Relaxed structures from a DFT study of the hcp Ru(0001) / 7.2 N atoms per nm² / CsCl-type RuAl(110) junction

They can include metastable forms and reference structures, such as a clean host or a free molecule. Learned potentials proposed many of the starting structures, and made any amorphous part.

The stack (Al39N7Ru114), relaxed in r2SCAN under constraints:
160
Lattice="7.231 0 0 2.4955 13.528 0 0 0 33" pbc="T T F"
Ru 4.129 0.6 6.5
Ru 6.705 1.501 6.5
Ru 2.051 2.403 6.5
Ru 4.628 3.305 6.5
Ru 7.204 4.207 6.5
Ru 2.55 5.109 6.5
Ru 5.127 6.011 6.5
Ru 7.704 6.913 6.5
Ru 3.049 7.815 6.5
Ru 5.626 8.716 6.5
Ru 8.203 9.618 6.5
Ru 3.548 10.52 6.5
Ru 6.125 11.422 6.5
Ru 8.702 12.324 6.5
Ru 4.048 13.226 6.5
Ru 7.23 0.002 8.614
Ru 2.576 0.903 8.614
Ru 5.153 1.805 8.614
Ru 7.729 2.707 8.614
Ru 3.075 3.609 8.614
Ru 5.652 4.511 8.614
Ru 8.229 5.413 8.614
Ru 3.574 6.315 8.614
Ru 6.151 7.217 8.614
Ru 8.728 8.118 8.614
Ru 4.073 9.02 8.614
Ru 6.65 9.922 8.614
Ru 9.227 10.824 8.614
Ru 4.573 11.726 8.614
Ru 7.149 12.628 8.614
Ru 4.139 0.606 10.727
Ru 6.688 1.504 10.728
Ru 2.056 2.412 10.747
Ru 4.626 3.306 10.744
Ru 7.201 4.203 10.721
Ru 2.557 5.091 10.719
Ru 5.118 6.004 10.73
Ru 7.707 6.907 10.692
Ru 3.044 7.812 10.728
Ru 5.626 8.714 10.709
Ru 8.207 9.62 10.717
Ru 3.548 10.521 10.712
Ru 6.13 11.444 10.715
Ru 8.702 12.329 10.71
Ru 4.051 13.237 10.74
Ru 2.609 0.911 12.836
Ru 5.637 4.5 12.843
Ru 1.007 5.402 12.815
Ru 6.152 7.222 12.817
Ru 8.699 8.112 12.803
Ru 4.065 9.017 12.816
Ru 6.637 9.943 12.79
Ru 9.218 10.823 12.826
Ru 4.586 11.727 12.841
Ru 0.013 0.021 12.853
Ru 5.137 1.839 12.928
Ru 7.711 2.681 12.851
Ru 3.105 3.617 12.906
Ru 3.545 6.31 12.869
Ru 7.161 12.645 12.852
Ru 7.343 4.217 14.898
Ru 5.114 6.231 14.937
Ru 7.715 6.889 14.867
Ru 5.582 8.718 14.91
Ru 8.226 9.604 14.905
Ru 3.456 10.519 14.888
Ru 6.201 11.427 14.937
Ru 8.709 12.374 14.929
Ru 4.011 13.293 14.935
Ru 4.165 0.455 15.044
Ru 6.759 1.475 15.002
Ru 1.943 2.401 14.985
Ru 2.481 5.154 15.024
Ru 3.085 7.802 14.961
Ru 4.735 3.51 15.169
N 3.631 2.148 16.069
N 5.983 4.935 16.088
N 3.547 11.994 16.313
N 5.698 10.203 16.409
N 4.5 7.554 16.45
N 2.047 9.66 16.605
Ru 8.393 7.954 17.002
Ru 0.344 0.093 17.324
Ru 5.242 1.847 17.304
Ru 2.889 3.621 17.294
Ru 7.848 5.342 17.31
Ru 7.465 10.411 17.288
Al 7.681 2.688 17.367
Al 3.186 6.321 17.355
Ru 5.231 11.975 17.426
Al 7.655 12.88 17.443
Al 2.746 0.976 17.497
Al 5.034 8.959 17.635
Al 5.258 4.383 17.704
Al 2.832 10.935 17.718
N 7.284 7.04 18.295
Ru 3.984 0.121 19.543
Ru 1.591 1.811 19.515
Ru 6.474 3.486 19.545
Ru 1.663 6.887 19.485
Ru 6.555 8.497 19.526
Al 6.406 0.953 19.581
Al 4.025 2.656 19.597
Al 1.626 4.314 19.585
Ru 3.973 5.24 19.563
Ru 4.125 10.203 19.609
Al 6.476 11.102 19.646
Ru 8.862 11.939 19.551
Al 4.055 12.793 19.638
Al 6.378 5.958 19.702
Al 8.927 9.437 19.703
Al 4.076 7.715 19.795
Ru 0.385 0.116 21.721
Al 2.804 0.96 21.711
Ru 5.226 1.803 21.714
Al 7.648 2.642 21.726
Ru 2.829 3.486 21.723
Al 5.245 4.327 21.723
Ru 7.673 5.17 21.723
Ru 7.675 10.253 21.74
Al 2.86 11.11 21.73
Ru 5.281 11.953 21.745
Al 7.694 12.798 21.724
Al 2.839 6.029 21.771
Ru 5.277 6.86 21.768
Al 7.685 7.705 21.759
Ru 2.85 8.563 21.766
Al 5.289 9.393 21.761
Ru 4.011 0.109 23.858
Al 6.426 0.954 23.858
Ru 1.611 1.8 23.858
Al 4.027 2.645 23.858
Ru 6.442 3.491 23.858
Al 1.627 4.336 23.858
Ru 4.043 5.182 23.858
Al 6.458 6.027 23.858
Ru 1.643 6.873 23.858
Al 4.059 7.718 23.858
Ru 6.474 8.564 23.858
Al 8.89 9.409 23.858
Ru 4.075 10.255 23.858
Al 6.49 11.1 23.858
Ru 8.906 11.946 23.858
Al 4.091 12.791 23.858
Ru 0.395 0.109 25.99
Al 2.811 0.954 25.99
Ru 5.227 1.8 25.99
Al 7.642 2.645 25.99
Ru 2.827 3.491 25.99
Al 5.242 4.336 25.99
Ru 7.658 5.182 25.99
Al 2.843 6.027 25.99
Ru 5.258 6.873 25.99
Al 7.674 7.718 25.99
Ru 2.859 8.564 25.99
Al 5.274 9.409 25.99
Ru 7.69 10.255 25.99
Al 2.875 11.1 25.99
Ru 5.29 11.946 25.99
Al 7.706 12.791 25.99

The stack (Al40N7Ru115), relaxed in r2SCAN under constraints:
162
Lattice="7.231 0 0 2.4955 13.528 0 0 0 33" pbc="T T F"
Ru 4.129 0.6 6.5
Ru 6.705 1.501 6.5
Ru 2.051 2.403 6.5
Ru 4.628 3.305 6.5
Ru 7.204 4.207 6.5
Ru 2.55 5.109 6.5
Ru 5.127 6.011 6.5
Ru 7.704 6.913 6.5
Ru 3.049 7.815 6.5
Ru 5.626 8.716 6.5
Ru 8.203 9.618 6.5
Ru 3.548 10.52 6.5
Ru 6.125 11.422 6.5
Ru 8.702 12.324 6.5
Ru 4.048 13.226 6.5
Ru 7.23 0.002 8.614
Ru 2.576 0.903 8.614
Ru 5.153 1.805 8.614
Ru 7.729 2.707 8.614
Ru 3.075 3.609 8.614
Ru 5.652 4.511 8.614
Ru 8.229 5.413 8.614
Ru 3.574 6.315 8.614
Ru 6.151 7.217 8.614
Ru 8.728 8.118 8.614
Ru 4.073 9.02 8.614
Ru 6.65 9.922 8.614
Ru 9.227 10.824 8.614
Ru 4.573 11.726 8.614
Ru 7.149 12.628 8.614
Ru 4.134 0.594 10.728
Ru 6.713 1.502 10.741
Ru 2.056 2.4 10.739
Ru 4.623 3.301 10.717
Ru 7.208 4.218 10.726
Ru 2.545 5.102 10.716
Ru 5.133 6.013 10.719
Ru 7.702 6.905 10.699
Ru 3.05 7.82 10.721
Ru 5.626 8.712 10.686
Ru 8.208 9.629 10.728
Ru 3.545 10.519 10.697
Ru 6.127 11.435 10.73
Ru 8.702 12.327 10.706
Ru 4.04 13.227 10.718
Ru 2.567 0.866 12.849
Ru 7.728 2.722 12.825
Ru 5.644 4.485 12.819
Ru 3.564 6.289 12.791
Ru 6.164 7.22 12.846
Ru 8.701 8.103 12.809
Ru 4.087 9.019 12.834
Ru 6.632 9.921 12.809
Ru 2.002 10.85 12.844
Ru 4.571 11.733 12.813
Ru 0.006 0.011 12.885
Ru 5.148 1.823 12.853
Ru 3.073 3.637 12.883
Ru 1.011 5.429 12.888
Ru 7.178 12.625 12.856
Ru 4.065 0.6 14.947
Ru 2.04 2.286 14.941
Ru 5.225 5.971 14.883
Ru 3.062 7.869 14.893
Ru 8.188 9.708 14.936
Ru 3.443 10.415 14.931
Ru 6.762 1.519 14.997
Ru 4.654 3.312 15.042
Ru 7.104 4.24 14.954
Ru 7.624 6.872 15.02
Ru 5.546 8.62 14.954
Ru 6.14 11.467 14.967
Ru 4.027 13.265 14.987
Ru 2.536 5.107 15.132
Ru 8.68 12.331 15.077
N 3.759 6.451 16.047
N 4.459 11.638 15.984
N 8.736 8.177 16.061
N 6.549 9.872 16.069
N 5.851 0.428 16.327
N 3.662 2.177 16.336
N 1.428 3.909 16.251
Ru 0.366 0.407 17.437
Ru 7.848 5.366 17.411
Ru 5.312 7.102 17.367
Ru 2.87 8.893 17.42
Ru 5.317 2.085 17.535
Ru 3 3.728 17.55
Al 5.43 4.609 17.542
Ru 7.708 10.582 17.507
Al 2.885 11.37 17.612
Ru 5.286 12.283 17.581
Al 2.785 1.149 17.715
Al 7.7 2.854 17.652
Al 7.7 7.913 17.709
Al 5.302 9.62 17.666
Al 2.924 6.299 17.781
Al 7.656 12.979 17.788
Ru 1.667 2.067 19.703
Ru 6.516 3.75 19.674
Al 1.697 4.6 19.746
Ru 4.141 5.418 19.68
Al 6.521 6.281 19.662
Ru 1.699 7.137 19.712
Al 4.113 7.98 19.659
Ru 6.522 8.814 19.679
Al 8.93 9.68 19.683
Ru 4.108 10.514 19.672
Al 6.524 11.36 19.743
Ru 8.96 12.204 19.72
Al 4.119 13.061 19.747
Ru 4.055 0.388 19.751
Al 6.483 1.208 19.766
Al 4.105 2.899 19.779
Al 7.703 2.924 21.846
Al 5.315 4.603 21.846
Ru 7.719 5.457 21.834
Al 2.919 6.286 21.842
Ru 5.318 7.138 21.819
Ru 2.914 8.823 21.822
Al 5.325 9.675 21.835
Ru 7.748 10.513 21.837
Ru 0.456 0.379 21.859
Al 2.865 1.227 21.865
Ru 5.295 2.067 21.867
Ru 2.89 3.757 21.853
Al 7.725 7.988 21.851
Al 2.936 11.359 21.851
Ru 5.345 12.212 21.853
Al 7.767 13.05 21.861
Ru 4.07 0.373 23.967
Al 6.485 1.218 23.967
Ru 1.67 2.064 23.967
Al 4.086 2.909 23.967
Ru 6.501 3.755 23.967
Al 1.686 4.6 23.967
Ru 4.102 5.446 23.967
Al 6.517 6.291 23.967
Ru 1.702 7.137 23.967
Al 4.118 7.982 23.967
Ru 6.533 8.828 23.967
Al 8.949 9.673 23.967
Ru 4.134 10.519 23.967
Al 6.549 11.364 23.967
Ru 8.965 12.21 23.967
Al 4.15 13.055 23.967
Ru 0.454 0.373 26.098
Al 2.87 1.218 26.098
Ru 5.286 2.064 26.098
Al 7.701 2.909 26.098
Ru 2.886 3.755 26.098
Al 5.302 4.6 26.098
Ru 7.717 5.446 26.098
Al 2.902 6.291 26.098
Ru 5.318 7.137 26.098
Al 7.733 7.982 26.098
Ru 2.918 8.828 26.098
Al 5.334 9.673 26.098
Ru 7.749 10.519 26.098
Al 2.934 11.364 26.098
Ru 5.35 12.21 26.098
Al 7.765 13.055 26.098

The stack (Al38N7Ru113), relaxed in r2SCAN under constraints:
158
Lattice="7.231 0 0 2.4955 13.528 0 0 0 33" pbc="T T F"
Ru 4.129 0.6 6.5
Ru 6.705 1.501 6.5
Ru 2.051 2.403 6.5
Ru 4.628 3.305 6.5
Ru 7.204 4.207 6.5
Ru 2.55 5.109 6.5
Ru 5.127 6.011 6.5
Ru 7.704 6.913 6.5
Ru 3.049 7.815 6.5
Ru 5.626 8.716 6.5
Ru 8.203 9.618 6.5
Ru 3.548 10.52 6.5
Ru 6.125 11.422 6.5
Ru 8.702 12.324 6.5
Ru 4.048 13.226 6.5
Ru 7.23 0.002 8.614
Ru 2.576 0.903 8.614
Ru 5.153 1.805 8.614
Ru 7.729 2.707 8.614
Ru 3.075 3.609 8.614
Ru 5.652 4.511 8.614
Ru 8.229 5.413 8.614
Ru 3.574 6.315 8.614
Ru 6.151 7.217 8.614
Ru 8.728 8.118 8.614
Ru 4.073 9.02 8.614
Ru 6.65 9.922 8.614
Ru 9.227 10.824 8.614
Ru 4.573 11.726 8.614
Ru 7.149 12.628 8.614
Ru 4.127 0.607 10.734
Ru 6.705 1.499 10.721
Ru 2.055 2.4 10.735
Ru 4.625 3.307 10.708
Ru 7.188 4.208 10.718
Ru 2.55 5.108 10.713
Ru 5.126 6.002 10.723
Ru 7.704 6.916 10.716
Ru 3.04 7.822 10.712
Ru 5.63 8.725 10.712
Ru 8.202 9.622 10.69
Ru 3.552 10.52 10.739
Ru 6.129 11.421 10.717
Ru 8.707 12.322 10.738
Ru 4.052 13.224 10.723
Ru 7.727 2.711 12.8
Ru 3.066 3.604 12.837
Ru 8.215 5.394 12.828
Ru 3.553 6.344 12.821
Ru 6.136 7.22 12.813
Ru 1.506 8.137 12.843
Ru 4.091 8.991 12.811
Ru 7.162 12.636 12.791
Ru 2.583 0.921 12.886
Ru 5.167 1.805 12.853
Ru 5.632 4.513 12.905
Ru 6.636 9.932 12.882
Ru 2.023 10.837 12.857
Ru 4.589 11.709 12.861
Ru 2.5 13.521 12.863
Ru 2.464 5.039 14.912
Ru 7.742 6.887 14.881
Ru 8.184 9.633 14.887
Ru 4.039 13.2 14.949
Ru 4.124 0.664 14.957
Ru 6.672 1.457 14.985
Ru 2.126 2.389 14.977
Ru 4.607 3.295 14.964
Ru 7.163 4.288 14.993
Ru 5.127 5.961 14.997
Ru 2.951 7.917 14.979
Ru 3.575 10.539 15.026
Ru 6.114 11.425 14.975
Ru 8.867 12.274 14.981
Ru 5.713 8.735 15.077
N 3.451 6.268 16.035
N 7.247 12.628 16.028
N 7.68 2.692 16.108
N 6.359 7.183 16.225
N 4.119 9.009 16.323
Ru 7.834 8.459 17.067
Ru 3.15 11.957 17.13
Ru 3.762 4.665 17.229
Al 5.839 0.238 17.341
Ru 1.038 1.162 17.303
Al 3.534 2.091 17.301
Ru 5.982 2.93 17.266
Al 5.417 10.224 17.267
Ru 5.767 12.96 17.299
Al 1.263 4.098 17.363
Al 6.115 5.664 17.422
Al 3.461 7.534 17.503
N 8.728 9.674 18.235
N 4.077 13.014 18.416
Ru 7.04 9.731 19.328
Ru 4.741 1.269 19.391
Ru 2.312 3.05 19.37
Ru 7.13 4.722 19.421
Ru 4.651 6.417 19.418
Ru 2.139 8.152 19.427
Ru 4.738 11.423 19.448
Al 7.131 2.208 19.537
Al 4.723 3.832 19.496
Al 2.292 5.576 19.481
Al 7.16 12.308 19.549
Ru 9.62 13.169 19.491
Al 7.034 7.206 19.573
Al 4.627 8.881 19.647
Al 2.341 10.697 19.555
Al 2.394 0.644 19.72
Al 5.864 0.496 21.642
Al 3.493 2.193 21.62
Ru 5.893 3.024 21.621
Al 1.089 3.872 21.605
Ru 3.485 4.708 21.613
Al 5.893 5.56 21.618
Ru 8.314 6.401 21.619
Al 3.483 7.248 21.632
Ru 5.906 8.093 21.643
Ru 3.486 9.79 21.641
Ru 8.343 11.479 21.605
Ru 1.051 1.348 21.652
Al 8.302 8.948 21.668
Al 5.93 10.62 21.662
Al 3.543 12.329 21.685
Ru 5.964 13.153 21.653
Al 2.247 0.483 23.756
Ru 4.663 1.328 23.756
Al 7.079 2.174 23.756
Ru 2.263 3.019 23.756
Al 4.679 3.865 23.756
Ru 7.095 4.71 23.756
Al 2.279 5.556 23.756
Ru 4.695 6.401 23.756
Al 7.111 7.247 23.756
Ru 2.295 8.092 23.756
Al 4.711 8.938 23.756
Ru 7.127 9.783 23.756
Al 2.311 10.629 23.756
Ru 4.727 11.474 23.756
Al 7.143 12.32 23.756
Ru 9.558 13.165 23.756
Al 5.863 0.483 25.887
Ru 1.048 1.328 25.887
Al 3.463 2.174 25.887
Ru 5.879 3.019 25.887
Al 1.063 3.865 25.887
Ru 3.479 4.71 25.887
Al 5.895 5.556 25.887
Ru 8.31 6.401 25.887
Al 3.495 7.247 25.887
Ru 5.911 8.092 25.887
Al 8.326 8.938 25.887
Ru 3.511 9.783 25.887
Al 5.927 10.629 25.887
Ru 8.342 11.474 25.887
Al 3.527 12.32 25.887
Ru 5.943 13.165 25.887

One of the parted halves (N2Ru75), relaxed in r2SCAN with the first 30 atoms held:
77
Lattice="7.231 0 0 2.4955 13.528 0 0 0 33" pbc="T T F"
Ru 4.129 0.6 6.5
Ru 6.705 1.501 6.5
Ru 2.051 2.403 6.5
Ru 4.628 3.305 6.5
Ru 7.204 4.207 6.5
Ru 2.55 5.109 6.5
Ru 5.127 6.011 6.5
Ru 7.704 6.913 6.5
Ru 3.049 7.815 6.5
Ru 5.626 8.716 6.5
Ru 8.203 9.618 6.5
Ru 3.548 10.52 6.5
Ru 6.125 11.422 6.5
Ru 8.702 12.324 6.5
Ru 4.048 13.226 6.5
Ru 7.23 0.002 8.614
Ru 2.576 0.903 8.614
Ru 5.153 1.805 8.614
Ru 7.729 2.707 8.614
Ru 3.075 3.609 8.614
Ru 5.652 4.511 8.614
Ru 8.229 5.413 8.614
Ru 3.574 6.315 8.614
Ru 6.151 7.217 8.614
Ru 8.728 8.118 8.614
Ru 4.073 9.02 8.614
Ru 6.65 9.922 8.614
Ru 9.227 10.824 8.614
Ru 4.573 11.726 8.614
Ru 7.149 12.628 8.614
Ru 4.13 0.602 10.738
Ru 6.702 1.493 10.735
Ru 2.053 2.403 10.724
Ru 4.623 3.306 10.717
Ru 7.204 4.208 10.728
Ru 2.553 5.109 10.712
Ru 5.134 6.007 10.728
Ru 7.707 6.913 10.737
Ru 3.051 7.813 10.71
Ru 5.628 8.721 10.733
Ru 8.201 9.616 10.731
Ru 3.552 10.52 10.727
Ru 6.119 11.421 10.72
Ru 8.702 12.331 10.731
Ru 4.046 13.225 10.695
Ru 7.73 2.713 12.806
Ru 9.221 10.823 12.808
Ru 7.223 0.001 12.898
Ru 2.571 0.913 12.872
Ru 5.153 1.81 12.867
Ru 3.062 3.604 12.869
Ru 5.657 4.509 12.874
Ru 8.225 5.405 12.874
Ru 3.586 6.318 12.852
Ru 6.157 7.218 12.856
Ru 1.5 8.127 12.873
Ru 4.074 9.015 12.871
Ru 6.653 9.92 12.874
Ru 4.558 11.718 12.872
Ru 7.157 12.627 12.874
Ru 4.136 0.6 14.901
Ru 4.538 3.33 14.893
Ru 2.615 5.179 14.883
Ru 5.136 5.989 14.894
Ru 7.736 6.903 14.9
Ru 3.062 7.736 14.881
Ru 5.628 8.733 14.904
Ru 3.641 10.486 14.947
Ru 6.042 11.432 14.891
Ru 4.122 13.208 14.878
Ru 6.647 1.448 14.953
Ru 2.133 2.384 14.951
Ru 7.186 4.293 14.953
Ru 8.152 9.543 14.957
Ru 8.683 12.391 14.955
N 7.729 2.719 15.891
N 2.004 10.808 15.892

One of the parted halves (Al39N5Ru39), relaxed in r2SCAN with the first 32 atoms held:
83
Lattice="7.231 0 0 2.4955 13.528 0 0 0 33" pbc="T T F"
Al 2.146 0.313 23.801
Ru 4.562 1.159 23.801
Al 6.978 2.004 23.801
Ru 2.162 2.85 23.801
Al 4.578 3.695 23.801
Ru 6.994 4.541 23.801
Al 2.178 5.386 23.801
Ru 4.594 6.232 23.801
Al 7.01 7.077 23.801
Ru 2.194 7.923 23.801
Al 4.61 8.768 23.801
Ru 7.026 9.614 23.801
Al 2.21 10.459 23.801
Ru 4.626 11.305 23.801
Al 7.042 12.15 23.801
Ru 9.457 12.996 23.801
Al 5.762 0.313 25.932
Ru 0.946 1.159 25.932
Al 3.362 2.004 25.932
Ru 5.778 2.85 25.932
Al 0.962 3.695 25.932
Ru 3.378 4.541 25.932
Al 5.794 5.386 25.932
Ru 8.209 6.232 25.932
Al 3.394 7.077 25.932
Ru 5.81 7.923 25.932
Al 8.225 8.768 25.932
Ru 3.41 9.614 25.932
Al 5.826 10.459 25.932
Ru 8.241 11.305 25.932
Al 3.426 12.15 25.932
Ru 5.842 12.996 25.932
N 6.653 1.519 16.319
N 7.217 12.473 16.331
N 2.777 6.121 16.398
N 5.117 8.605 16.699
Ru 0.946 1.15 17.33
Ru 5.836 2.835 17.349
Ru 3.487 4.621 17.338
Ru 1.177 6.217 17.3
Al 3.831 7.414 17.346
Ru 5.697 12.853 17.325
Al 5.689 0.236 17.404
Al 3.334 2.043 17.414
Al 5.954 5.36 17.435
Al 5.38 10.312 17.395
Ru 7.965 11.152 17.441
Al 1.052 3.705 17.499
Ru 6.827 8.115 17.48
Al 3.28 12.055 17.48
N 8.396 9.272 18.078
Ru 2.124 7.995 19.31
Ru 4.545 1.157 19.466
Al 6.974 1.975 19.55
Ru 2.166 2.854 19.529
Ru 7.038 4.515 19.515
Al 2.224 5.402 19.547
Ru 4.611 6.256 19.465
Ru 7.004 9.596 19.534
Ru 4.642 11.275 19.532
Ru 9.432 12.972 19.484
Al 2.133 0.312 19.613
Al 4.59 3.703 19.591
Al 2.254 10.486 19.619
Al 7.02 12.173 19.592
Al 6.984 6.985 19.718
Al 4.566 8.757 19.674
Al 5.753 0.314 21.655
Ru 0.934 1.155 21.674
Al 3.364 2.01 21.669
Ru 5.786 2.843 21.667
Al 0.975 3.69 21.691
Ru 3.39 4.554 21.675
Al 5.806 5.381 21.673
Ru 8.247 6.227 21.686
Al 3.404 7.088 21.657
Ru 5.816 7.931 21.694
Al 8.231 8.765 21.688
Ru 3.386 9.614 21.689
Al 5.812 10.468 21.731
Ru 8.228 11.311 21.679
Al 3.414 12.153 21.677
Ru 5.84 13.003 21.69

One of the parted halves (N3Ru75), relaxed in r2SCAN with the first 30 atoms held:
78
Lattice="7.231 0 0 2.4955 13.528 0 0 0 33" pbc="T T F"
Ru 4.129 0.6 6.5
Ru 6.705 1.501 6.5
Ru 2.051 2.403 6.5
Ru 4.628 3.305 6.5
Ru 7.204 4.207 6.5
Ru 2.55 5.109 6.5
Ru 5.127 6.011 6.5
Ru 7.704 6.913 6.5
Ru 3.049 7.815 6.5
Ru 5.626 8.716 6.5
Ru 8.203 9.618 6.5
Ru 3.548 10.52 6.5
Ru 6.125 11.422 6.5
Ru 8.702 12.324 6.5
Ru 4.048 13.226 6.5
Ru 7.23 0.002 8.614
Ru 2.576 0.903 8.614
Ru 5.153 1.805 8.614
Ru 7.729 2.707 8.614
Ru 3.075 3.609 8.614
Ru 5.652 4.511 8.614
Ru 8.229 5.413 8.614
Ru 3.574 6.315 8.614
Ru 6.151 7.217 8.614
Ru 8.728 8.118 8.614
Ru 4.073 9.02 8.614
Ru 6.65 9.922 8.614
Ru 9.227 10.824 8.614
Ru 4.573 11.726 8.614
Ru 7.149 12.628 8.614
Ru 4.134 0.604 10.735
Ru 6.702 1.5 10.701
Ru 2.05 2.409 10.733
Ru 4.628 3.303 10.711
Ru 7.211 4.206 10.731
Ru 2.548 5.107 10.72
Ru 5.128 6.012 10.724
Ru 7.708 6.917 10.716
Ru 3.056 7.808 10.714
Ru 5.631 8.719 10.739
Ru 8.204 9.619 10.724
Ru 3.552 10.528 10.725
Ru 6.123 11.422 10.698
Ru 8.702 12.332 10.733
Ru 4.049 13.225 10.714
Ru 2.576 0.908 12.815
Ru 5.649 4.519 12.81
Ru 2.002 10.822 12.801
Ru 5.147 1.812 12.878
Ru 0.502 2.712 12.896
Ru 3.078 3.606 12.877
Ru 8.217 5.413 12.868
Ru 3.589 6.309 12.872
Ru 6.158 7.215 12.864
Ru 1.507 8.135 12.87
Ru 4.068 9.023 12.865
Ru 6.663 9.923 12.866
Ru 4.565 11.722 12.886
Ru 7.15 12.627 12.894
Ru 2.498 13.521 12.88
Ru 6.652 1.438 14.889
Ru 4.616 3.3 14.941
Ru 7.285 4.205 14.948
Ru 2.463 5.127 14.892
Ru 7.773 6.977 14.89
Ru 3.083 7.73 14.891
Ru 5.627 8.719 14.899
Ru 6.076 11.354 14.885
Ru 4.038 13.211 14.941
Ru 4.213 0.592 14.95
Ru 2.041 2.498 14.954
Ru 5.111 6.106 14.95
Ru 8.137 9.55 14.954
Ru 3.627 10.494 14.958
Ru 8.693 12.394 14.955
N 2.593 0.931 15.921
N 5.669 4.551 15.915
N 1.994 10.809 15.907

One of the parted halves (N3Ru75), relaxed in r2SCAN with the first 30 atoms held:
78
Lattice="7.231 0 0 2.4955 13.528 0 0 0 33" pbc="T T F"
Ru 4.129 0.6 6.5
Ru 6.705 1.501 6.5
Ru 2.051 2.403 6.5
Ru 4.628 3.305 6.5
Ru 7.204 4.207 6.5
Ru 2.55 5.109 6.5
Ru 5.127 6.011 6.5
Ru 7.704 6.913 6.5
Ru 3.049 7.815 6.5
Ru 5.626 8.716 6.5
Ru 8.203 9.618 6.5
Ru 3.548 10.52 6.5
Ru 6.125 11.422 6.5
Ru 8.702 12.324 6.5
Ru 4.048 13.226 6.5
Ru 7.23 0.002 8.614
Ru 2.576 0.903 8.614
Ru 5.153 1.805 8.614
Ru 7.729 2.707 8.614
Ru 3.075 3.609 8.614
Ru 5.652 4.511 8.614
Ru 8.229 5.413 8.614
Ru 3.574 6.315 8.614
Ru 6.151 7.217 8.614
Ru 8.728 8.118 8.614
Ru 4.073 9.02 8.614
Ru 6.65 9.922 8.614
Ru 9.227 10.824 8.614
Ru 4.573 11.726 8.614
Ru 7.149 12.628 8.614
Ru 4.135 0.599 10.731
Ru 6.703 1.499 10.72
Ru 2.052 2.406 10.724
Ru 4.632 3.31 10.717
Ru 7.211 4.201 10.714
Ru 2.555 5.111 10.739
Ru 5.128 6.011 10.724
Ru 7.708 6.921 10.725
Ru 3.047 7.814 10.698
Ru 5.626 8.724 10.733
Ru 8.204 9.617 10.714
Ru 3.554 10.525 10.735
Ru 6.122 11.42 10.701
Ru 8.7 12.33 10.733
Ru 4.047 13.223 10.711
Ru 2.572 0.912 12.81
Ru 6.157 7.215 12.801
Ru 9.227 10.829 12.815
Ru 5.141 1.806 12.867
Ru 0.512 2.701 12.872
Ru 3.081 3.608 12.864
Ru 5.662 4.528 12.87
Ru 8.223 5.416 12.865
Ru 3.587 6.315 12.866
Ru 8.72 8.114 12.886
Ru 4.074 9.02 12.893
Ru 6.653 9.915 12.88
Ru 4.566 11.733 12.877
Ru 7.152 12.632 12.896
Ru 2.497 13.526 12.877
Ru 4.207 0.598 14.948
Ru 6.617 1.521 14.892
Ru 4.698 3.37 14.891
Ru 7.239 4.124 14.89
Ru 2.551 5.112 14.9
Ru 3 7.746 14.885
Ru 8.192 9.605 14.941
Ru 6.071 11.358 14.889
Ru 4.035 13.22 14.941
Ru 2.034 2.5 14.951
Ru 5.061 5.943 14.954
Ru 7.783 6.887 14.958
Ru 5.618 8.787 14.955
Ru 3.633 10.513 14.95
Ru 8.691 12.419 14.955
N 2.59 0.944 15.914
N 6.149 7.203 15.908
N 2.014 10.852 15.921

One of the parted halves (Al39N4Ru39), relaxed in r2SCAN with the first 32 atoms held:
82
Lattice="7.231 0 0 2.4955 13.528 0 0 0 33" pbc="T T F"
Al 2.146 0.313 23.801
Ru 4.562 1.159 23.801
Al 6.978 2.004 23.801
Ru 2.162 2.85 23.801
Al 4.578 3.695 23.801
Ru 6.994 4.541 23.801
Al 2.178 5.386 23.801
Ru 4.594 6.232 23.801
Al 7.01 7.077 23.801
Ru 2.194 7.923 23.801
Al 4.61 8.768 23.801
Ru 7.026 9.614 23.801
Al 2.21 10.459 23.801
Ru 4.626 11.305 23.801
Al 7.042 12.15 23.801
Ru 9.457 12.996 23.801
Al 5.762 0.313 25.932
Ru 0.946 1.159 25.932
Al 3.362 2.004 25.932
Ru 5.778 2.85 25.932
Al 0.962 3.695 25.932
Ru 3.378 4.541 25.932
Al 5.794 5.386 25.932
Ru 8.209 6.232 25.932
Al 3.394 7.077 25.932
Ru 5.81 7.923 25.932
Al 8.225 8.768 25.932
Ru 3.41 9.614 25.932
Al 5.826 10.459 25.932
Ru 8.241 11.305 25.932
Al 3.426 12.15 25.932
Ru 5.842 12.996 25.932
N 6.578 1.469 16.354
N 2.773 6.122 16.411
N 5.089 8.667 16.722
Ru 3.471 4.608 17.337
Ru 1.165 6.219 17.307
Al 3.833 7.429 17.34
Al 5.473 10.418 17.266
Al 5.559 0.11 17.368
Ru 0.874 1.14 17.35
Al 3.31 1.988 17.417
Ru 5.8 2.817 17.358
Al 5.944 5.354 17.428
Ru 5.647 12.91 17.439
Al 1.032 3.694 17.498
Ru 6.791 8.141 17.504
Ru 8.028 11.063 17.475
Al 3.247 12.046 17.457
N 8.379 9.252 18.122
Ru 2.122 7.999 19.324
Ru 4.576 1.182 19.505
Ru 2.17 2.854 19.524
Ru 7.032 4.518 19.514
Al 2.221 5.398 19.545
Ru 4.612 6.271 19.452
Ru 4.643 11.283 19.53
Ru 9.452 12.998 19.504
Al 2.167 0.315 19.596
Al 6.979 1.989 19.562
Al 4.587 3.715 19.597
Al 4.584 8.777 19.649
Ru 7 9.589 19.584
Al 2.243 10.517 19.607
Al 7.038 12.176 19.552
Al 6.985 6.983 19.727
Al 5.762 0.318 21.658
Ru 0.946 1.157 21.675
Al 3.371 2.013 21.668
Ru 5.792 2.851 21.68
Al 0.978 3.69 21.686
Ru 3.388 4.558 21.675
Al 5.802 5.384 21.672
Ru 8.245 6.226 21.688
Al 3.407 7.088 21.658
Ru 5.81 7.928 21.698
Al 8.229 8.762 21.698
Ru 3.383 9.614 21.674
Al 5.799 10.469 21.732
Ru 8.223 11.31 21.68
Al 3.416 12.153 21.674
Ru 5.848 13.002 21.688
